Relaxed surfaces of Sr2Pd2Au15 (R-3m)

Miller indices refer to the conventional cell with roughly a = 9.7 Å, c = 14.1 Å. A slab's termination, or an adsorbate's site, needn't be the most stable one. Unless it was free, the lattice is the bulk crystal's, which may come from another functional.

A (01-11) slab with O added as an adsorbate (60 Au, 1 O, 8 Pd and 8 Sr atoms), relaxed in r2SCAN with the first 38 atoms held:
77
Lattice="9.6049 0 0 -4.8025 16.2728 0 0 0 24.7983" pbc="T T F"
Au 4.802 5.995 6.806
Au 0 0.906 6.97
Pd 4.802 1.316 7.349
Au 3.238 8.121 7.439
Au 6.366 8.121 7.439
Au 2.154 2.594 7.521
Au 7.451 2.594 7.521
Au -2.43 16.002 7.528
Au 2.43 16.002 7.528
Au -2.251 10.679 7.618
Au 2.251 10.679 7.618
Au 2.364 5.462 7.715
Au 7.241 5.462 7.715
Sr 0 8.029 7.709
Sr 4.802 13.637 7.76
Au -1.455 13.231 7.899
Au 1.455 13.231 7.899
Pd 4.802 3.752 8.449
Au 0 4.352 8.61
Au 4.802 10.212 8.863
Au 0 15.34 8.865
Pd 0 10.841 9.323
Au 3.366 1.317 9.781
Au 6.239 1.317 9.781
Au -2.424 9.114 9.924
Au 2.424 9.114 9.924
Sr 0 1.168 10.022
Au 2.401 3.884 10.025
Au 7.204 3.884 10.025
Sr 4.802 6.601 10.027
Au -2.874 12.021 10.025
Au 2.874 12.021 10.025
Au -2.424 14.927 10.125
Au 2.424 14.927 10.125
Au -1.437 6.451 10.269
Au 1.437 6.451 10.269
Pd 0 13.201 10.726
Au 4.802 13.85 11.082
Au -0.008 8.58 11.272
Au 4.808 3.363 11.389
Pd 0.004 4.096 11.546
Au -1.346 10.814 12.1
Au 1.444 10.752 12.199
Au 2.441 2.279 12.285
Au 7.168 2.259 12.282
Au 2.997 5.224 12.436
Au 6.669 5.208 12.418
Sr 4.857 10.604 12.397
Au -2.355 13.324 12.441
Au 2.345 13.335 12.413
Sr -0.003 16.001 12.383
Au 2.412 8.039 12.472
Au 7.166 8.064 12.504
Au -3.38 15.923 12.549
Au 3.371 15.913 12.564
Pd -0.05 6.262 13.278
Au 0.006 1.907 13.484
Au 4.761 7.034 13.642
Au 0.034 12.999 13.907
Pd 4.819 13.459 13.939
Au 8.137 3.935 14.513
Au 1.444 4.01 14.48
Sr 4.805 3.553 14.71
Au 2.629 11.771 14.673
Au 7.267 6.432 14.85
Au 2.222 6.58 14.841
Au -2.518 11.924 14.781
Au 2.411 1.238 14.882
Au 7.194 1.202 14.886
Au 3.308 9.202 14.885
Sr -0.109 9.3 14.878
Au 2.21 14.634 14.896
Au -2.213 14.699 14.888
Au 6.127 8.955 14.986
Pd 4.793 15.923 14.999
Au 4.802 0.038 15.425
O -2.028 10.202 15.822

A (01-11) slab with O added as an adsorbate (60 Au, 1 O, 8 Pd and 8 Sr atoms), relaxed in r2SCAN with the first 38 atoms held:
77
Lattice="9.6049 0 0 -4.8025 16.2728 0 0 0 24.7983" pbc="T T F"
Au 4.802 5.995 6.806
Au 0 0.906 6.97
Pd 4.802 1.316 7.349
Au 3.238 8.121 7.439
Au 6.366 8.121 7.439
Au 2.154 2.594 7.521
Au 7.451 2.594 7.521
Au -2.43 16.002 7.528
Au 2.43 16.002 7.528
Au -2.251 10.679 7.618
Au 2.251 10.679 7.618
Au 2.364 5.462 7.715
Au 7.241 5.462 7.715
Sr 0 8.029 7.709
Sr 4.802 13.637 7.76
Au -1.455 13.231 7.899
Au 1.455 13.231 7.899
Pd 4.802 3.752 8.449
Au 0 4.352 8.61
Au 4.802 10.212 8.863
Au 0 15.34 8.865
Pd 0 10.841 9.323
Au 3.366 1.317 9.781
Au 6.239 1.317 9.781
Au -2.424 9.114 9.924
Au 2.424 9.114 9.924
Sr 0 1.168 10.022
Au 2.401 3.884 10.025
Au 7.204 3.884 10.025
Sr 4.802 6.601 10.027
Au -2.874 12.021 10.025
Au 2.874 12.021 10.025
Au -2.424 14.927 10.125
Au 2.424 14.927 10.125
Au -1.437 6.451 10.269
Au 1.437 6.451 10.269
Pd 0 13.201 10.726
Au 4.802 13.85 11.082
Au 0 8.58 11.236
Au 4.802 3.33 11.382
Pd 0 4.093 11.567
Au -1.411 10.76 12.133
Au 1.411 10.76 12.133
Au 2.365 2.286 12.286
Au 7.24 2.286 12.286
Sr 4.802 10.529 12.329
Au 2.985 5.205 12.409
Au 6.62 5.205 12.409
Au -2.302 13.331 12.43
Au 2.302 13.331 12.43
Au 2.448 8.036 12.466
Au 7.157 8.036 12.466
Au -3.374 15.882 12.554
Au 3.374 15.882 12.554
Sr 0 16.145 12.693
Pd 0 6.37 13.186
Au 0 1.876 13.617
Au 4.802 6.979 13.617
Au 0 12.591 13.904
Pd 4.802 13.302 13.883
Au 1.398 4.066 14.399
Au 8.207 4.066 14.399
O 4.802 1.364 14.578
Au -2.645 11.611 14.632
Au 2.645 11.611 14.632
Sr 4.802 3.616 14.743
Sr 0 9.171 14.692
Au 2.538 0.894 14.785
Au 7.067 0.894 14.785
Au 2.277 6.548 14.843
Au 7.328 6.548 14.843
Au 3.379 9.081 14.93
Au 6.226 9.081 14.93
Au -2.543 14.367 15.031
Au 2.543 14.367 15.031
Pd 4.802 15.877 14.993
Au 0 14.805 15.57

A (01-11) slab with O added as an adsorbate (60 Au, 1 O, 8 Pd and 8 Sr atoms), relaxed in r2SCAN with the first 38 atoms held:
77
Lattice="9.6049 0 0 -4.8025 16.2728 0 0 0 24.7983" pbc="T T F"
Au 0 16.221 6.84
Pd 4.802 15.848 7.231
Au 2.445 1.166 7.406
Au 7.16 1.166 7.406
Au 3.371 9.141 7.358
Au 6.234 9.141 7.358
Au -2.172 14.552 7.388
Au 2.172 14.552 7.388
Au 2.303 6.541 7.459
Au 7.302 6.541 7.459
Sr 4.802 3.556 7.63
Sr 0 9.171 7.607
Au -2.607 11.703 7.631
Au 2.607 11.703 7.631
Au 1.458 3.982 7.769
Au 8.147 3.982 7.769
Pd 4.802 13.39 8.315
Au 0 12.826 8.463
Au 0 1.864 8.707
Au 4.802 6.972 8.721
Pd 0 6.261 9.005
Au -3.366 15.883 9.647
Au 3.366 15.883 9.647
Au 2.424 8.086 9.79
Au 7.181 8.086 9.79
Au 2.874 5.179 9.891
Au 6.731 5.179 9.891
Sr 4.802 10.6 9.893
Au -2.401 13.316 9.891
Au 2.401 13.316 9.891
Sr 0 16.032 9.888
Au 2.424 2.273 9.991
Au 7.181 2.273 9.991
Au -1.437 10.749 10.135
Au 1.437 10.749 10.135
Pd 0 3.999 10.592
Au 4.802 3.35 10.948
Au 0 8.6 11.082
Au 4.802 13.865 11.243
Pd 0 13.108 11.416
Au -1.409 6.43 11.982
Au 1.409 6.43 11.982
Au -2.379 14.917 12.15
Au 2.379 14.917 12.15
Au 2.33 3.869 12.299
Au 7.275 3.869 12.299
Sr 4.802 6.639 12.263
Au -2.437 9.137 12.348
Au 2.437 9.137 12.348
Au -2.995 11.975 12.269
Au 2.995 11.975 12.269
Au 3.372 1.318 12.427
Au 6.233 1.318 12.427
Sr 0 1.026 12.523
Pd 0 10.849 13.033
Au 0 15.322 13.443
Au 4.802 10.168 13.484
Au 0 4.498 13.695
Pd 4.802 3.814 13.759
Au -1.406 13.151 14.253
Au 1.406 13.151 14.253
O 4.802 15.787 14.412
Au 2.354 5.586 14.565
Au 7.251 5.586 14.565
Sr 0 8.061 14.572
Sr 4.802 13.537 14.604
Au 2.252 0.03 14.652
Au 7.353 0.03 14.652
Au -2.269 10.673 14.701
Au 2.269 10.673 14.701
Pd 4.802 1.276 14.885
Au 2.543 2.816 14.931
Au 7.062 2.816 14.931
Au 3.284 8.153 14.863
Au 6.321 8.153 14.863
Au 0 2.287 15.404
Au 4.802 5.973 15.505

A (01-11) slab with OH added as an adsorbate (60 Au, 1 H, 1 O, 8 Pd and 8 Sr atoms), relaxed in r2SCAN with the first 38 atoms held:
78
Lattice="9.6049 0 0 -4.8025 16.2728 0 0 0 24.7983" pbc="T T F"
Au 0 16.221 6.84
Pd 4.802 15.848 7.231
Au 2.445 1.166 7.406
Au 7.16 1.166 7.406
Au 3.371 9.141 7.358
Au 6.234 9.141 7.358
Au -2.172 14.552 7.388
Au 2.172 14.552 7.388
Au 2.303 6.541 7.459
Au 7.302 6.541 7.459
Sr 4.802 3.556 7.63
Sr 0 9.171 7.607
Au -2.607 11.703 7.631
Au 2.607 11.703 7.631
Au 1.458 3.982 7.769
Au 8.147 3.982 7.769
Pd 4.802 13.39 8.315
Au 0 12.826 8.463
Au 0 1.864 8.707
Au 4.802 6.972 8.721
Pd 0 6.261 9.005
Au -3.366 15.883 9.647
Au 3.366 15.883 9.647
Au 2.424 8.086 9.79
Au 7.181 8.086 9.79
Au 2.874 5.179 9.891
Au 6.731 5.179 9.891
Sr 4.802 10.6 9.893
Au -2.401 13.316 9.891
Au 2.401 13.316 9.891
Sr 0 16.032 9.888
Au 2.424 2.273 9.991
Au 7.181 2.273 9.991
Au -1.437 10.749 10.135
Au 1.437 10.749 10.135
Pd 0 3.999 10.592
Au 4.802 3.35 10.948
Au 0 8.6 11.082
Au 4.806 13.807 11.269
Pd 0.021 13.027 11.407
Au 1.334 6.382 11.981
Au -1.467 6.46 12.026
Au 2.452 14.922 12.156
Au -2.464 14.958 12.151
Sr -0.006 1.197 12.268
Au 2.328 3.86 12.294
Au 7.259 3.872 12.29
Sr 4.765 6.617 12.252
Au 2.413 9.105 12.325
Au -2.879 12.035 12.316
Au 2.939 11.992 12.305
Au 3.369 1.299 12.432
Au 6.236 1.294 12.427
Au -2.354 9.227 12.407
Au 4.757 10.114 13.346
Pd -0.284 11.047 13.349
Au -0.002 15.31 13.311
Pd 4.784 3.735 13.822
Au -0.026 4.295 13.793
Au 1.385 13.204 14.333
Au -1.52 13.347 14.429
Au 2.321 5.458 14.586
Au 7.219 5.471 14.581
Sr -0.054 8.058 14.568
Au 2.13 10.619 14.639
Au 2.398 15.994 14.732
Au 2.177 2.565 14.771
Au 7.372 2.573 14.773
Au 3.183 8.093 14.826
Au 6.307 8.106 14.771
Au -2.551 10.816 14.847
Sr 4.766 13.533 14.835
Au -2.438 16.025 14.75
Pd 4.79 1.275 14.868
Au -0.033 0.926 15.31
Au 4.767 5.98 15.474
O 5.425 11.752 16.141
H 5.108 11.069 16.736

A (01-11) slab with OH added as an adsorbate (60 Au, 1 H, 1 O, 8 Pd and 8 Sr atoms), relaxed in r2SCAN with the first 38 atoms held:
78
Lattice="9.6049 0 0 -4.8025 16.2728 0 0 0 24.7983" pbc="T T F"
Au 4.802 5.995 6.806
Au 0 0.906 6.97
Pd 4.802 1.316 7.349
Au 3.238 8.121 7.439
Au 6.366 8.121 7.439
Au 2.154 2.594 7.521
Au 7.451 2.594 7.521
Au -2.43 16.002 7.528
Au 2.43 16.002 7.528
Au -2.251 10.679 7.618
Au 2.251 10.679 7.618
Au 2.364 5.462 7.715
Au 7.241 5.462 7.715
Sr 0 8.029 7.709
Sr 4.802 13.637 7.76
Au -1.455 13.231 7.899
Au 1.455 13.231 7.899
Pd 4.802 3.752 8.449
Au 0 4.352 8.61
Au 4.802 10.212 8.863
Au 0 15.34 8.865
Pd 0 10.841 9.323
Au 3.366 1.317 9.781
Au 6.239 1.317 9.781
Au -2.424 9.114 9.924
Au 2.424 9.114 9.924
Sr 0 1.168 10.022
Au 2.401 3.884 10.025
Au 7.204 3.884 10.025
Sr 4.802 6.601 10.027
Au -2.874 12.021 10.025
Au 2.874 12.021 10.025
Au -2.424 14.927 10.125
Au 2.424 14.927 10.125
Au -1.437 6.451 10.269
Au 1.437 6.451 10.269
Pd 0 13.201 10.726
Au 4.802 13.85 11.082
Au 0.006 8.621 11.199
Au 4.8 3.349 11.402
Pd -0.024 4.107 11.553
Au -1.378 10.8 12.143
Au 1.422 10.781 12.151
Au 7.166 2.248 12.292
Au 2.404 2.302 12.322
Sr 4.82 10.571 12.326
Au 2.995 5.203 12.419
Au 6.685 5.169 12.443
Au -2.322 13.339 12.42
Au 2.317 13.337 12.42
Sr -0.015 16.003 12.406
Au 2.405 8.028 12.495
Au 7.22 8.047 12.469
Au -3.393 15.901 12.548
Au 3.358 15.899 12.572
Pd 0.046 6.442 13.145
Au 4.849 7.049 13.516
Au -0.023 1.867 13.56
Pd 4.798 13.359 13.938
Au -0.003 12.872 13.975
Au 1.152 4.167 14.269
Au 7.943 3.858 14.606
Sr 0.047 9.196 14.681
Au -2.595 11.691 14.656
Au 2.59 11.717 14.661
Au 2.428 1.046 14.813
Au 2.361 6.546 14.845
Au 7.383 6.511 14.808
Au 7.133 1.123 14.882
Au 6.295 9.13 14.881
Au 3.435 9.19 14.86
Au -2.255 14.506 14.933
Au 2.21 14.557 14.917
Sr 4.616 3.649 14.962
Pd 4.782 15.828 14.992
Au -0.02 16.144 15.451
O 3.713 5.337 16.253
H 3.92 5.908 16.996

A (01-11) slab with OH added as an adsorbate (60 Au, 1 H, 1 O, 8 Pd and 8 Sr atoms), relaxed in r2SCAN with the first 38 atoms held:
78
Lattice="9.6049 0 0 -4.8025 16.2728 0 0 0 24.7983" pbc="T T F"
Au 4.802 5.995 6.806
Au 0 0.906 6.97
Pd 4.802 1.316 7.349
Au 3.238 8.121 7.439
Au 6.366 8.121 7.439
Au 2.154 2.594 7.521
Au 7.451 2.594 7.521
Au -2.43 16.002 7.528
Au 2.43 16.002 7.528
Au -2.251 10.679 7.618
Au 2.251 10.679 7.618
Au 2.364 5.462 7.715
Au 7.241 5.462 7.715
Sr 0 8.029 7.709
Sr 4.802 13.637 7.76
Au -1.455 13.231 7.899
Au 1.455 13.231 7.899
Pd 4.802 3.752 8.449
Au 0 4.352 8.61
Au 4.802 10.212 8.863
Au 0 15.34 8.865
Pd 0 10.841 9.323
Au 3.366 1.317 9.781
Au 6.239 1.317 9.781
Au -2.424 9.114 9.924
Au 2.424 9.114 9.924
Sr 0 1.168 10.022
Au 2.401 3.884 10.025
Au 7.204 3.884 10.025
Sr 4.802 6.601 10.027
Au -2.874 12.021 10.025
Au 2.874 12.021 10.025
Au -2.424 14.927 10.125
Au 2.424 14.927 10.125
Au -1.437 6.451 10.269
Au 1.437 6.451 10.269
Pd 0 13.201 10.726
Au 4.802 13.85 11.082
Au -0.007 8.585 11.269
Au 4.789 3.384 11.397
Pd 0.008 4.016 11.533
Au -1.407 10.769 12.162
Au 1.392 10.784 12.156
Au 2.429 2.242 12.284
Au 7.151 2.255 12.289
Sr 4.816 10.599 12.32
Au 6.687 5.183 12.428
Au -2.317 13.332 12.418
Au 2.312 13.346 12.414
Sr -0.001 15.974 12.395
Au 2.863 5.181 12.49
Au 7.129 8.024 12.467
Au 2.442 8.052 12.455
Au -3.376 15.896 12.573
Au 3.369 15.903 12.569
Pd -0.129 6.241 13.107
Au -0.017 1.876 13.507
Au 4.764 6.97 13.629
Pd 4.812 13.419 13.932
Au -0.001 12.887 13.966
Au 1.454 3.909 14.537
Au 8.15 3.964 14.525
Sr 4.804 3.536 14.69
Au -2.608 11.719 14.655
Au 2.609 11.754 14.651
Au 2.205 6.534 14.797
Au 7.254 6.498 14.847
Au 3.44 9.225 14.784
Au 2.411 1.159 14.884
Au 7.174 1.168 14.879
Au 6.271 9.148 14.875
Sr 0.023 9.195 14.863
Au -2.211 14.584 14.907
Au 2.207 14.592 14.909
Pd 4.794 15.875 15.008
Au -0.006 16.24 15.435
O 0.857 7.525 16.246
H 0.483 6.815 16.774

A (10-11) slab with H added as an adsorbate (30 Au, 1 H, 4 Pd and 4 Sr atoms), relaxed in r2SCAN with the first 19 atoms held:
39
Lattice="7.2448 0 0 -0.8777 7.1914 0 0 0 29.2977" pbc="T T F"
Au 2.014 4.631 6.891
Au 2.515 2.019 7.55
Au 4.668 4.451 7.55
Au -0.013 3.162 7.758
Sr -0.433 6.797 7.836
Au 3.227 6.821 7.758
Au 5.026 1.965 8.852
Au 2.778 0.718 9.991
Au 5.991 4.347 9.991
Sr 2.486 4.213 10.111
Au 0.15 1.787 10.358
Au 4.612 6.826 10.358
Au 0.078 6.345 11.394
Pd 4.606 2.336 11.795
Au 1.867 1.554 12.497
Au 0.15 3.706 12.497
Au 5.05 5.15 12.497
Au 2.706 6.594 12.497
Pd 6.373 0.772 13.198
Au 2.785 3.956 13.584
Au 3.575 1.351 14.656
Au 5.476 3.535 14.692
Sr 0.382 6.097 14.85
Au 0.944 2.409 14.981
Au 4.082 5.987 14.98
Au 5.898 1.223 16.087
Au -0.293 3.682 17.113
Au 2.726 7.084 17.135
Au 1.073 1.003 17.378
Sr 3.333 3.457 17.423
Au 5.483 6.025 17.381
Au 1.168 5.377 18.822
Pd 5.341 1.627 19.038
Au 0.695 2.691 19.634
Au 2.716 0.923 19.663
Au 5.76 4.373 19.663
Au 3.749 6.165 19.666
Pd -0.798 7.087 19.742
H 4.761 2.912 19.946

A (10-11) slab with H added as an adsorbate (30 Au, 1 H, 4 Pd and 4 Sr atoms), relaxed in r2SCAN with the first 19 atoms held:
39
Lattice="7.2448 0 0 -0.8777 7.1914 0 0 0 29.2977" pbc="T T F"
Au 2.014 4.631 6.891
Au 2.515 2.019 7.55
Au 4.668 4.451 7.55
Au -0.013 3.162 7.758
Sr -0.433 6.797 7.836
Au 3.227 6.821 7.758
Au 5.026 1.965 8.852
Au 2.778 0.718 9.991
Au 5.991 4.347 9.991
Sr 2.486 4.213 10.111
Au 0.15 1.787 10.358
Au 4.612 6.826 10.358
Au 0.078 6.345 11.394
Pd 4.606 2.336 11.795
Au 1.867 1.554 12.497
Au 0.15 3.706 12.497
Au 5.05 5.15 12.497
Au 2.706 6.594 12.497
Pd 6.373 0.772 13.198
Au 2.78 3.953 13.585
Au 3.554 1.336 14.664
Au 5.471 3.501 14.664
Sr 0.368 6.088 14.86
Au 0.943 2.415 14.991
Au 4.084 5.963 14.991
Au 5.9 1.191 16.057
Au -0.334 3.66 17.121
Au 2.694 7.079 17.121
Au 1.05 1.017 17.408
Sr 3.305 3.488 17.379
Au 5.484 6.026 17.408
Au 1.155 5.392 18.796
Pd 5.409 1.625 18.953
Au 2.764 1.034 19.645
Au 5.676 4.322 19.645
Au 0.674 2.728 19.658
Au 3.741 6.192 19.658
H 4.365 2.55 19.795
Pd -0.769 7.095 19.777

A (10-11) slab with S added as an adsorbate (30 Au, 4 Pd, 1 S and 4 Sr atoms), relaxed in r2SCAN with the first 19 atoms held:
39
Lattice="7.2448 0 0 -0.8777 7.1914 0 0 0 29.2977" pbc="T T F"
Pd -0.769 7.095 7.029
Au 0.705 2.691 7.137
Au 3.781 6.165 7.137
Au 2.785 0.966 7.15
Au 5.745 4.31 7.15
Pd 5.412 1.623 7.912
Au 1.172 5.377 8.024
Au 1.085 0.994 9.388
Sr 3.348 3.45 9.395
Au 5.512 5.994 9.388
Au -0.335 3.614 9.661
Au 2.739 7.086 9.661
Au 5.928 1.166 10.726
Au 0.956 2.391 11.795
Au 4.11 5.953 11.795
Sr 0.37 6.087 11.915
Au 3.584 1.322 12.162
Au 5.489 3.473 12.162
Au 2.778 3.955 13.198
Pd 6.365 0.738 13.599
Au 1.839 1.527 14.285
Au 0.152 3.679 14.276
Au 5.057 5.132 14.324
Au 2.755 6.612 14.307
Pd 4.576 2.34 14.915
Au 0.123 6.306 15.419
Au 0.105 1.732 16.447
Au 4.646 6.772 16.487
Sr 2.449 4.158 16.693
Au 2.776 0.755 16.759
Au 6.101 4.273 16.781
Au 4.986 1.924 17.879
Au 3.091 6.679 18.917
Au -0.214 3.238 19.132
Au 4.578 4.462 19.115
Sr -0.424 6.854 19.055
Au 2.712 1.878 19.365
Au 2.039 4.602 20.131
S 1.089 2.497 20.985

A (10-11) slab with S added as an adsorbate (30 Au, 4 Pd, 1 S and 4 Sr atoms), relaxed in r2SCAN with the first 19 atoms held:
39
Lattice="7.2448 0 0 -0.8777 7.1914 0 0 0 29.2977" pbc="T T F"
Au 2.014 4.631 6.891
Au 2.515 2.019 7.55
Au 4.668 4.451 7.55
Au -0.013 3.162 7.758
Sr -0.433 6.797 7.836
Au 3.227 6.821 7.758
Au 5.026 1.965 8.852
Au 2.778 0.718 9.991
Au 5.991 4.347 9.991
Sr 2.486 4.213 10.111
Au 0.15 1.787 10.358
Au 4.612 6.826 10.358
Au 0.078 6.345 11.394
Pd 4.606 2.336 11.795
Au 1.867 1.554 12.497
Au 0.15 3.706 12.497
Au 5.05 5.15 12.497
Au 2.706 6.594 12.497
Pd 6.373 0.772 13.198
Au 2.791 3.967 13.577
Au 3.655 1.385 14.59
Au 5.527 3.578 14.729
Sr 0.418 6.136 14.891
Au 1.016 2.414 15.015
Au 4.072 5.987 15
Au 5.988 1.19 16.031
Au 3.652 0.089 17.127
Au -0.29 3.607 17.154
Sr 3.31 3.492 17.355
Au 5.51 5.999 17.41
Au 1.051 0.994 17.522
Au 1.074 5.544 18.584
Pd 5.498 1.56 18.811
Au 5.573 4.237 19.608
Au 3.681 6.095 19.589
Au 2.922 1.051 19.711
Au 0.766 3.033 19.707
Pd 6.351 6.973 19.947
S 1.139 1.306 21.241

A (10-11) slab with S added as an adsorbate (30 Au, 4 Pd, 1 S and 4 Sr atoms), relaxed in r2SCAN with the first 19 atoms held:
39
Lattice="7.2448 0 0 -0.8777 7.1914 0 0 0 29.2977" pbc="T T F"
Pd -0.769 7.095 7.029
Au 0.705 2.691 7.137
Au 3.781 6.165 7.137
Au 2.785 0.966 7.15
Au 5.745 4.31 7.15
Pd 5.412 1.623 7.912
Au 1.172 5.377 8.024
Au 1.085 0.994 9.388
Sr 3.348 3.45 9.395
Au 5.512 5.994 9.388
Au -0.335 3.614 9.661
Au 2.739 7.086 9.661
Au 5.928 1.166 10.726
Au 0.956 2.391 11.795
Au 4.11 5.953 11.795
Sr 0.37 6.087 11.915
Au 3.584 1.322 12.162
Au 5.489 3.473 12.162
Au 2.778 3.955 13.198
Pd 6.389 0.797 13.577
Au 1.847 1.541 14.326
Au 0.142 3.64 14.321
Au 5.122 5.193 14.283
Au 2.755 6.596 14.263
Pd 4.588 2.405 14.9
Au 0.184 6.322 15.442
Au 4.818 7.011 16.311
Au 2.99 0.671 16.726
Sr 2.656 4.328 16.698
Au 0.476 1.873 16.763
Au 6.1 4.318 16.762
Au 5.14 1.987 17.89
Au 3.457 6.799 18.939
Au 2.615 2.099 19.078
Au 0.055 3.181 19.135
Au 4.695 4.364 19.228
Sr -0.428 6.804 19.163
Au 2.259 4.757 20.175
S 0.101 4.626 21.066

A (10-11) slab (30 Au, 4 Pd and 4 Sr atoms), relaxed in r2SCAN with the first 19 atoms held:
38
Lattice="7.2448 0 0 -0.8777 7.1914 0 0 0 29.2977" pbc="T T F"
Au 2.014 4.631 6.891
Au 2.515 2.019 7.55
Au 4.668 4.451 7.55
Au -0.013 3.162 7.758
Sr -0.433 6.797 7.836
Au 3.227 6.821 7.758
Au 5.026 1.965 8.852
Au 2.778 0.718 9.991
Au 5.991 4.347 9.991
Sr 2.486 4.213 10.111
Au 0.15 1.787 10.358
Au 4.612 6.826 10.358
Au 0.078 6.345 11.394
Pd 4.606 2.336 11.795
Au 1.867 1.554 12.497
Au 0.15 3.706 12.497
Au 5.05 5.15 12.497
Au 2.706 6.594 12.497
Pd 6.373 0.772 13.198
Au 2.785 3.952 13.575
Au 3.567 1.337 14.66
Au 5.483 3.506 14.67
Sr 0.378 6.092 14.852
Au 0.95 2.416 14.985
Au 4.089 5.965 14.985
Au 5.905 1.196 16.07
Au -0.315 3.637 17.136
Au 2.729 7.079 17.133
Au 1.076 1.006 17.39
Sr 3.349 3.456 17.401
Au 5.509 6.011 17.388
Au 1.197 5.368 18.802
Pd 5.421 1.627 18.87
Au 2.789 0.968 19.634
Au 5.755 4.32 19.634
Au 0.709 2.69 19.658
Au 3.794 6.173 19.656
Pd -0.756 7.095 19.751

A (01-11) slab with H added as an adsorbate (60 Au, 1 H, 8 Pd and 8 Sr atoms), relaxed in r2SCAN with the first 38 atoms held:
77
Lattice="9.6049 0 0 -4.8025 16.2728 0 0 0 24.7983" pbc="T T F"
Au 4.802 5.995 6.806
Au 0 0.906 6.97
Pd 4.802 1.316 7.349
Au 3.238 8.121 7.439
Au 6.366 8.121 7.439
Au 2.154 2.594 7.521
Au 7.451 2.594 7.521
Au -2.43 16.002 7.528
Au 2.43 16.002 7.528
Au -2.251 10.679 7.618
Au 2.251 10.679 7.618
Au 2.364 5.462 7.715
Au 7.241 5.462 7.715
Sr 0 8.029 7.709
Sr 4.802 13.637 7.76
Au -1.455 13.231 7.899
Au 1.455 13.231 7.899
Pd 4.802 3.752 8.449
Au 0 4.352 8.61
Au 4.802 10.212 8.863
Au 0 15.34 8.865
Pd 0 10.841 9.323
Au 3.366 1.317 9.781
Au 6.239 1.317 9.781
Au -2.424 9.114 9.924
Au 2.424 9.114 9.924
Sr 0 1.168 10.022
Au 2.401 3.884 10.025
Au 7.204 3.884 10.025
Sr 4.802 6.601 10.027
Au -2.874 12.021 10.025
Au 2.874 12.021 10.025
Au -2.424 14.927 10.125
Au 2.424 14.927 10.125
Au -1.437 6.451 10.269
Au 1.437 6.451 10.269
Pd 0 13.201 10.726
Au 4.802 13.85 11.082
Au -0.003 8.572 11.274
Au 4.811 3.366 11.389
Pd -0.008 4.099 11.537
Au 1.38 10.792 12.125
Au -1.422 10.77 12.151
Au 2.442 2.278 12.288
Au 7.166 2.261 12.291
Au 2.993 5.216 12.442
Au 6.695 5.202 12.434
Sr 4.782 10.593 12.365
Au -2.36 13.311 12.441
Au 2.318 13.34 12.418
Sr -0.001 15.979 12.393
Au 2.449 8.034 12.469
Au 7.143 8.073 12.487
Au -3.369 15.914 12.557
Au 3.374 15.91 12.567
Pd 0.02 6.224 13.318
Au 0.003 1.912 13.491
Au 4.812 7.032 13.655
Pd 4.765 13.435 13.933
Au -0.009 12.876 13.951
Au 1.473 3.981 14.508
Au 8.151 3.974 14.53
Sr 4.818 3.529 14.702
Sr 0.008 9.155 14.657
Au 2.577 11.729 14.657
Au -2.588 11.784 14.708
Au 7.324 6.531 14.842
Au 2.42 1.196 14.872
Au 7.195 1.186 14.88
Au 2.294 6.551 14.856
Au 3.308 9.174 14.917
Au -2.199 14.627 14.899
Au 2.186 14.608 14.896
Au 6.24 9.103 14.96
Pd 4.807 15.902 14.988
Au 4.804 0.009 15.436
H -3.092 10.58 15.886

A (01-11) slab with H added as an adsorbate (60 Au, 1 H, 8 Pd and 8 Sr atoms), relaxed in r2SCAN with the first 38 atoms held:
77
Lattice="9.6049 0 0 -4.8025 16.2728 0 0 0 24.7983" pbc="T T F"
Au 4.802 5.995 6.806
Au 0 0.906 6.97
Pd 4.802 1.316 7.349
Au 3.238 8.121 7.439
Au 6.366 8.121 7.439
Au 2.154 2.594 7.521
Au 7.451 2.594 7.521
Au -2.43 16.002 7.528
Au 2.43 16.002 7.528
Au -2.251 10.679 7.618
Au 2.251 10.679 7.618
Au 2.364 5.462 7.715
Au 7.241 5.462 7.715
Sr 0 8.029 7.709
Sr 4.802 13.637 7.76
Au -1.455 13.231 7.899
Au 1.455 13.231 7.899
Pd 4.802 3.752 8.449
Au 0 4.352 8.61
Au 4.802 10.212 8.863
Au 0 15.34 8.865
Pd 0 10.841 9.323
Au 3.366 1.317 9.781
Au 6.239 1.317 9.781
Au -2.424 9.114 9.924
Au 2.424 9.114 9.924
Sr 0 1.168 10.022
Au 2.401 3.884 10.025
Au 7.204 3.884 10.025
Sr 4.802 6.601 10.027
Au -2.874 12.021 10.025
Au 2.874 12.021 10.025
Au -2.424 14.927 10.125
Au 2.424 14.927 10.125
Au -1.437 6.451 10.269
Au 1.437 6.451 10.269
Pd 0 13.201 10.726
Au 4.802 13.85 11.082
Au 0.002 8.575 11.274
Au 4.802 3.373 11.391
Pd -0.002 4.105 11.54
Au -1.39 10.786 12.144
Au 1.401 10.789 12.134
Au 2.437 2.272 12.294
Au 7.174 2.281 12.295
Sr 4.808 10.549 12.33
Au 2.915 5.188 12.446
Au 6.677 5.195 12.441
Au -2.329 13.332 12.419
Au 2.332 13.345 12.427
Sr -0.004 15.99 12.371
Au 2.448 8.022 12.477
Au 7.156 8.034 12.465
Au -3.367 15.919 12.567
Au 3.369 15.925 12.561
Pd 0.047 6.235 13.316
Au 0.007 1.915 13.512
Au 4.814 6.971 13.644
Au 0.01 12.989 14.001
Pd 4.852 13.384 14.018
Au 8.179 4.002 14.512
Au 1.482 3.969 14.555
Au -2.556 11.692 14.647
Au 2.577 11.666 14.626
Sr 4.819 3.534 14.698
Sr 0.018 9.175 14.671
Au 7.355 6.565 14.842
Au 2.447 1.181 14.878
Au 7.153 1.172 14.856
Au 2.315 6.537 14.874
Au 3.388 9.136 14.897
Au 6.254 9.152 14.898
Au -2.233 14.586 14.918
Au 2.227 14.551 14.973
Pd 4.809 15.907 15.024
H 4.117 14.352 15.376
Au 0.003 16.171 15.407
